Relaxed structures from a DFT study of PtCl(CO)2 adsorbed on Si-terminated PtSi(011) (axes b < a < c)

They can include metastable forms and reference structures, such as a clean host or a free molecule. Learned potentials proposed many of the starting structures, and made any amorphous part.

A slab (C2ClO2Pt49Si48), relaxed in rev-vdW-DF2 with the first 48 atoms held:
102
Lattice="13.2958 0 0 -5.9615 11.8844 0 0 0 27.5" pbc="T T F"
Si 6.135 1.099 6
Si 12.101 1.52 6
Si 1.321 4.07 6
Si 7.286 4.491 6
Si -3.494 7.041 6
Si 2.472 7.462 6
Si 4.988 10.012 6
Si -2.342 10.433 6
Pt 3.877 0.831 6.859
Pt 8.06 2.352 6.859
Pt -0.938 3.802 6.859
Pt 3.245 5.323 6.859
Pt 7.544 6.773 6.859
Pt -1.569 8.294 6.859
Pt 2.729 9.744 6.859
Pt 6.912 11.265 6.859
Pt 10.164 0.376 7.21
Pt 1.167 1.826 7.21
Pt 5.35 3.347 7.21
Pt 9.648 4.797 7.21
Pt 0.535 6.318 7.21
Pt 4.834 7.768 7.21
Pt -4.279 9.289 7.21
Pt 0.019 10.739 7.21
Si 7.906 0.108 8.069
Si 10.422 2.658 8.069
Si 3.091 3.079 8.069
Si 5.607 5.629 8.069
Si -1.723 6.051 8.069
Si 0.793 8.601 8.069
Si 6.758 9.022 8.069
Si -4.021 11.572 8.069
Si 4.608 0.151 9.099
Si 7.124 2.701 9.099
Si -0.206 3.122 9.099
Si 2.31 5.672 9.099
Si 8.275 6.093 9.099
Si -2.505 8.643 9.099
Si 3.461 9.065 9.099
Si 5.977 11.615 9.099
Pt 0.567 0.984 9.958
Pt 4.866 2.433 9.958
Pt 9.049 3.955 9.958
Pt 0.051 5.405 9.958
Pt 4.234 6.926 9.958
Pt 8.533 8.376 9.958
Pt -0.58 9.897 9.958
Pt 3.719 11.347 9.958
Pt 6.35 4.931 10.243
Pt 6.953 0.471 10.264
Pt 11.177 1.972 10.267
Pt 2.129 3.444 10.271
Pt -2.669 6.415 10.266
Pt 1.549 7.91 10.267
Pt 5.797 9.372 10.279
Pt -3.265 10.872 10.272
Si 2.839 1.295 11.097
Si 8.944 1.639 11.124
Si -1.967 4.271 11.125
Si 4.102 4.633 11.091
Si 6.541 7.235 11.081
Si -0.679 7.58 11.126
Si 1.693 10.214 11.121
Si 7.795 10.566 11.107
Si -0.407 1.249 12.287
Si 5.543 1.612 12.286
Si 8.063 4.187 12.282
Si 0.722 4.623 12.29
Si 3.238 7.189 12.295
Si 9.212 7.578 12.287
Si -1.572 10.129 12.284
Si 4.38 10.577 12.284
Pt 10.549 0.996 13.039
Pt 5.694 3.938 13.001
Pt 10.051 5.393 13.044
Pt 5.224 8.409 13.032
Pt 1.562 2.442 13.093
Pt 7.258 6.348 13.141
Pt 0.918 6.928 13.059
Pt -3.901 9.881 13.066
Pt 0.398 11.337 13.055
Pt 3.557 0.421 13.177
Pt 7.839 1.905 13.211
Pt -1.213 3.405 13.208
Pt 3.021 4.895 13.217
Pt -1.785 7.844 13.208
Pt 2.427 9.356 13.205
Pt 6.698 10.855 13.182
Si 3.812 2.721 14.093
Si 4.949 6.064 14.111
Si 7.516 8.739 14.134
Si 1.28 0.194 14.184
Si 9.791 3.149 14.16
Si -0.993 5.696 14.188
Si 0.155 9.082 14.182
Si 2.678 11.643 14.178
Pt 6.2 7.407 15.636
Cl 4.22 2.496 16.116
C 7.327 6.138 16.541
C 5.039 8.652 16.544
O 7.992 5.394 17.112
O 4.343 9.378 17.1

A slab (C2ClO2Pt49Si48), relaxed in rev-vdW-DF2 with the first 48 atoms held:
102
Lattice="13.2958 0 0 -5.9615 11.8844 0 0 0 27.5" pbc="T T F"
Si 6.135 1.099 6
Si 12.101 1.52 6
Si 1.321 4.07 6
Si 7.286 4.491 6
Si -3.494 7.041 6
Si 2.472 7.462 6
Si 4.988 10.012 6
Si -2.342 10.433 6
Pt 3.877 0.831 6.859
Pt 8.06 2.352 6.859
Pt -0.938 3.802 6.859
Pt 3.245 5.323 6.859
Pt 7.544 6.773 6.859
Pt -1.569 8.294 6.859
Pt 2.729 9.744 6.859
Pt 6.912 11.265 6.859
Pt 10.164 0.376 7.21
Pt 1.167 1.826 7.21
Pt 5.35 3.347 7.21
Pt 9.648 4.797 7.21
Pt 0.535 6.318 7.21
Pt 4.834 7.768 7.21
Pt -4.279 9.289 7.21
Pt 0.019 10.739 7.21
Si 7.906 0.108 8.069
Si 10.422 2.658 8.069
Si 3.091 3.079 8.069
Si 5.607 5.629 8.069
Si -1.723 6.051 8.069
Si 0.793 8.601 8.069
Si 6.758 9.022 8.069
Si -4.021 11.572 8.069
Si 4.608 0.151 9.099
Si 7.124 2.701 9.099
Si -0.206 3.122 9.099
Si 2.31 5.672 9.099
Si 8.275 6.093 9.099
Si -2.505 8.643 9.099
Si 3.461 9.065 9.099
Si 5.977 11.615 9.099
Pt 0.567 0.984 9.958
Pt 4.866 2.433 9.958
Pt 9.049 3.955 9.958
Pt 0.051 5.405 9.958
Pt 4.234 6.926 9.958
Pt 8.533 8.376 9.958
Pt -0.58 9.897 9.958
Pt 3.719 11.347 9.958
Pt 6.948 0.472 10.263
Pt 11.178 1.968 10.264
Pt 2.136 3.445 10.265
Pt 6.357 4.942 10.268
Pt -2.681 6.412 10.263
Pt 1.552 7.904 10.272
Pt 5.804 9.385 10.263
Pt -3.271 10.883 10.262
Si 2.84 1.302 11.125
Si 8.943 1.648 11.105
Si -1.97 4.273 11.123
Si 4.124 4.613 11.123
Si 6.505 7.245 11.12
Si -0.687 7.575 11.095
Si 1.714 10.211 11.096
Si 7.793 10.554 11.116
Si -0.436 1.23 12.292
Si 5.522 1.646 12.285
Si 8.038 4.202 12.287
Si 0.704 4.623 12.295
Si 3.211 7.172 12.29
Si 9.182 7.591 12.281
Si -1.609 10.149 12.284
Si 4.386 10.567 12.289
Pt 1.542 2.437 13.048
Pt 5.71 3.957 13.045
Pt 10.011 5.408 13.039
Pt 5.192 8.376 13.045
Pt 0.391 11.322 13.033
Pt 10.527 0.99 13.05
Pt 0.883 6.928 13.099
Pt -3.917 9.896 13.054
Pt 3.573 0.433 13.211
Pt 7.822 1.905 13.176
Pt -1.253 3.396 13.204
Pt 3.007 4.888 13.202
Pt 7.228 6.371 13.2
Pt -1.794 7.843 13.173
Pt 2.435 9.362 13.204
Pt 6.684 10.818 13.193
Si 0.154 9.091 14.092
Si 2.66 11.654 14.131
Si 1.289 0.174 14.172
Si 3.811 2.732 14.16
Si 9.76 3.144 14.176
Si -1.019 5.678 14.151
Si 4.95 6.118 14.173
Si 7.465 8.659 14.158
Cl -0.236 9.277 16.128
Pt 2.871 11.562 16.465
C 4.579 10.726 16.685
O 5.612 10.233 16.789
C 7.204 0.598 16.885
O 6.226 1.164 17.084

A slab (C2ClO2Pt49Si48), relaxed in rev-vdW-DF2 with the first 48 atoms held:
102
Lattice="13.2958 0 0 -5.9615 11.8844 0 0 0 27.5" pbc="T T F"
Si 6.135 1.099 6
Si 12.101 1.52 6
Si 1.321 4.07 6
Si 7.286 4.491 6
Si -3.494 7.041 6
Si 2.472 7.462 6
Si 4.988 10.012 6
Si -2.342 10.433 6
Pt 3.877 0.831 6.859
Pt 8.06 2.352 6.859
Pt -0.938 3.802 6.859
Pt 3.245 5.323 6.859
Pt 7.544 6.773 6.859
Pt -1.569 8.294 6.859
Pt 2.729 9.744 6.859
Pt 6.912 11.265 6.859
Pt 10.164 0.376 7.21
Pt 1.167 1.826 7.21
Pt 5.35 3.347 7.21
Pt 9.648 4.797 7.21
Pt 0.535 6.318 7.21
Pt 4.834 7.768 7.21
Pt -4.279 9.289 7.21
Pt 0.019 10.739 7.21
Si 7.906 0.108 8.069
Si 10.422 2.658 8.069
Si 3.091 3.079 8.069
Si 5.607 5.629 8.069
Si -1.723 6.051 8.069
Si 0.793 8.601 8.069
Si 6.758 9.022 8.069
Si -4.021 11.572 8.069
Si 4.608 0.151 9.099
Si 7.124 2.701 9.099
Si -0.206 3.122 9.099
Si 2.31 5.672 9.099
Si 8.275 6.093 9.099
Si -2.505 8.643 9.099
Si 3.461 9.065 9.099
Si 5.977 11.615 9.099
Pt 0.567 0.984 9.958
Pt 4.866 2.433 9.958
Pt 9.049 3.955 9.958
Pt 0.051 5.405 9.958
Pt 4.234 6.926 9.958
Pt 8.533 8.376 9.958
Pt -0.58 9.897 9.958
Pt 3.719 11.347 9.958
Pt 6.94 0.475 10.276
Pt 11.173 1.955 10.323
Pt 2.14 3.444 10.272
Pt 6.358 4.94 10.258
Pt -2.674 6.418 10.263
Pt 1.545 7.905 10.256
Pt 5.808 9.386 10.265
Pt -3.27 10.887 10.271
Si 2.849 1.3 11.123
Si 8.922 1.661 11.073
Si -1.952 4.278 11.115
Si 4.132 4.607 11.125
Si 6.511 7.243 11.125
Si -0.684 7.586 11.119
Si 1.685 10.212 11.088
Si 7.792 10.556 11.145
Si -0.411 1.236 12.274
Si 5.544 1.647 12.284
Si 8.032 4.217 12.282
Si 0.746 4.631 12.288
Si 3.255 7.16 12.279
Si 9.201 7.602 12.289
Si -1.566 10.14 12.294
Si 4.406 10.561 12.253
Pt 1.555 2.43 13.047
Pt 10.033 5.392 13.036
Pt 0.929 6.936 13.033
Pt 10.585 1.018 13.094
Pt 5.73 3.959 13.053
Pt 5.215 8.382 13.061
Pt -3.899 9.917 13.051
Pt 0.402 11.334 13.127
Pt 3.611 0.433 13.204
Pt 7.856 1.909 13.169
Pt -1.193 3.44 13.215
Pt 3.035 4.871 13.211
Pt 7.25 6.389 13.212
Pt -1.795 7.838 13.195
Pt 2.426 9.344 13.151
Pt 6.68 10.832 13.249
Si 9.796 3.168 14.075
Si 2.672 11.627 14.072
Si 1.344 0.182 14.164
Si 3.832 2.725 14.188
Si -0.968 5.713 14.166
Si 4.968 6.122 14.173
Si 7.5 8.675 14.185
Si 0.146 9.068 14.16
Pt 4.543 11.668 15.531
Cl 9.455 3.389 16.116
C 12.002 0.753 16.359
C 3.775 10.581 16.867
O -0.612 1.447 16.965
O 3.285 9.933 17.678

A slab (C2ClO2Pt49Si48), relaxed in rev-vdW-DF2 with the first 48 atoms held:
102
Lattice="13.2958 0 0 -5.9615 11.8844 0 0 0 27.5" pbc="T T F"
Si 6.135 1.099 6
Si 12.101 1.52 6
Si 1.321 4.07 6
Si 7.286 4.491 6
Si -3.494 7.041 6
Si 2.472 7.462 6
Si 4.988 10.012 6
Si -2.342 10.433 6
Pt 3.877 0.831 6.859
Pt 8.06 2.352 6.859
Pt -0.938 3.802 6.859
Pt 3.245 5.323 6.859
Pt 7.544 6.773 6.859
Pt -1.569 8.294 6.859
Pt 2.729 9.744 6.859
Pt 6.912 11.265 6.859
Pt 10.164 0.376 7.21
Pt 1.167 1.826 7.21
Pt 5.35 3.347 7.21
Pt 9.648 4.797 7.21
Pt 0.535 6.318 7.21
Pt 4.834 7.768 7.21
Pt -4.279 9.289 7.21
Pt 0.019 10.739 7.21
Si 7.906 0.108 8.069
Si 10.422 2.658 8.069
Si 3.091 3.079 8.069
Si 5.607 5.629 8.069
Si -1.723 6.051 8.069
Si 0.793 8.601 8.069
Si 6.758 9.022 8.069
Si -4.021 11.572 8.069
Si 4.608 0.151 9.099
Si 7.124 2.701 9.099
Si -0.206 3.122 9.099
Si 2.31 5.672 9.099
Si 8.275 6.093 9.099
Si -2.505 8.643 9.099
Si 3.461 9.065 9.099
Si 5.977 11.615 9.099
Pt 0.567 0.984 9.958
Pt 4.866 2.433 9.958
Pt 9.049 3.955 9.958
Pt 0.051 5.405 9.958
Pt 4.234 6.926 9.958
Pt 8.533 8.376 9.958
Pt -0.58 9.897 9.958
Pt 3.719 11.347 9.958
Pt 6.955 0.472 10.268
Pt 11.176 1.966 10.261
Pt 2.14 3.445 10.266
Pt 6.361 4.937 10.264
Pt -2.673 6.41 10.253
Pt 1.544 7.912 10.269
Pt 5.798 9.388 10.261
Pt -3.264 10.886 10.26
Si 2.846 1.303 11.123
Si 8.947 1.638 11.118
Si -1.963 4.267 11.113
Si 4.129 4.612 11.125
Si 6.511 7.239 11.11
Si -0.689 7.583 11.131
Si 1.702 10.213 11.118
Si 7.789 10.566 11.107
Si -0.416 1.227 12.288
Si 5.539 1.643 12.29
Si 8.055 4.186 12.284
Si 0.735 4.62 12.288
Si 3.254 7.159 12.297
Si 9.218 7.578 12.28
Si -1.571 10.142 12.289
Si 4.409 10.546 12.28
Pt 10.549 0.972 13.037
Pt 5.736 3.951 13.039
Pt 10.038 5.386 13.026
Pt -3.914 9.904 13.005
Pt 0.414 11.34 13.043
Pt 1.557 2.435 13.056
Pt 0.921 6.93 13.061
Pt 5.238 8.359 13.069
Pt 3.582 0.426 13.2
Pt 7.846 1.893 13.201
Pt -1.227 3.391 13.191
Pt 3.035 4.872 13.213
Pt 7.26 6.371 13.196
Pt -1.782 7.847 13.212
Pt 2.461 9.336 13.189
Pt 6.699 10.833 13.211
Si 7.514 8.68 14.115
Si 1.302 0.171 14.162
Si 3.829 2.719 14.174
Si 9.789 3.131 14.156
Si -0.975 5.668 14.155
Si 4.981 6.111 14.163
Si 0.188 9.102 14.161
Si 2.687 11.628 14.169
Cl -3.084 7.938 16.064
Pt 7.938 8.367 16.469
C 6.142 8.837 16.651
O 5.054 9.149 16.84
C 8.44 8.044 18.383
O 8.755 7.87 19.464

A slab (C2ClO2Pt49Si48), relaxed in rev-vdW-DF2 with the first 48 atoms held:
102
Lattice="13.2958 0 0 -5.9615 11.8844 0 0 0 27.5" pbc="T T F"
Si 6.135 1.099 6
Si 12.101 1.52 6
Si 1.321 4.07 6
Si 7.286 4.491 6
Si -3.494 7.041 6
Si 2.472 7.462 6
Si 4.988 10.012 6
Si -2.342 10.433 6
Pt 3.877 0.831 6.859
Pt 8.06 2.352 6.859
Pt -0.938 3.802 6.859
Pt 3.245 5.323 6.859
Pt 7.544 6.773 6.859
Pt -1.569 8.294 6.859
Pt 2.729 9.744 6.859
Pt 6.912 11.265 6.859
Pt 10.164 0.376 7.21
Pt 1.167 1.826 7.21
Pt 5.35 3.347 7.21
Pt 9.648 4.797 7.21
Pt 0.535 6.318 7.21
Pt 4.834 7.768 7.21
Pt -4.279 9.289 7.21
Pt 0.019 10.739 7.21
Si 7.906 0.108 8.069
Si 10.422 2.658 8.069
Si 3.091 3.079 8.069
Si 5.607 5.629 8.069
Si -1.723 6.051 8.069
Si 0.793 8.601 8.069
Si 6.758 9.022 8.069
Si -4.021 11.572 8.069
Si 4.608 0.151 9.099
Si 7.124 2.701 9.099
Si -0.206 3.122 9.099
Si 2.31 5.672 9.099
Si 8.275 6.093 9.099
Si -2.505 8.643 9.099
Si 3.461 9.065 9.099
Si 5.977 11.615 9.099
Pt 0.567 0.984 9.958
Pt 4.866 2.433 9.958
Pt 9.049 3.955 9.958
Pt 0.051 5.405 9.958
Pt 4.234 6.926 9.958
Pt 8.533 8.376 9.958
Pt -0.58 9.897 9.958
Pt 3.719 11.347 9.958
Pt 6.341 4.911 10.227
Pt 6.953 0.472 10.265
Pt 11.181 1.965 10.284
Pt 2.129 3.441 10.257
Pt -2.669 6.413 10.25
Pt 1.546 7.91 10.257
Pt 5.791 9.397 10.291
Pt -3.278 10.881 10.279
Si 6.53 7.233 11.027
Si 2.838 1.304 11.127
Si 8.948 1.624 11.107
Si -1.948 4.272 11.116
Si 4.104 4.614 11.11
Si -0.683 7.584 11.126
Si 1.698 10.213 11.125
Si 7.78 10.573 11.131
Si 8.025 4.188 12.245
Si -0.461 1.255 12.295
Si 5.503 1.637 12.288
Si 0.708 4.636 12.299
Si 3.222 7.192 12.291
Si 9.211 7.611 12.264
Si -1.588 10.142 12.292
Si 4.386 10.583 12.303
Pt 1.528 2.453 13.037
Pt 5.693 3.95 13.031
Pt 10.02 5.415 12.996
Pt 0.393 11.351 13.031
Pt 10.51 1 13.127
Pt 7.24 6.379 13.093
Pt 0.912 6.941 13.058
Pt 5.202 8.374 13.112
Pt -3.924 9.895 13.067
Pt 3.555 0.416 13.209
Pt 7.824 1.908 13.181
Pt -1.242 3.428 13.238
Pt 3.024 4.895 13.222
Pt -1.796 7.847 13.207
Pt 2.436 9.358 13.213
Pt 6.681 10.87 13.231
Si 9.745 3.202 14.072
Si 4.993 6.132 14.102
Si 7.462 8.683 14.077
Si 1.285 0.2 14.177
Si 3.799 2.716 14.15
Si -1.012 5.707 14.176
Si 0.149 9.098 14.172
Si 2.652 11.641 14.176
Pt 7.498 5.999 15.788
C 7.744 8.01 15.892
C 5.471 6.151 15.99
Cl 9.149 3.67 16.08
O 8.027 8.544 16.919
O 4.925 6.159 17.044
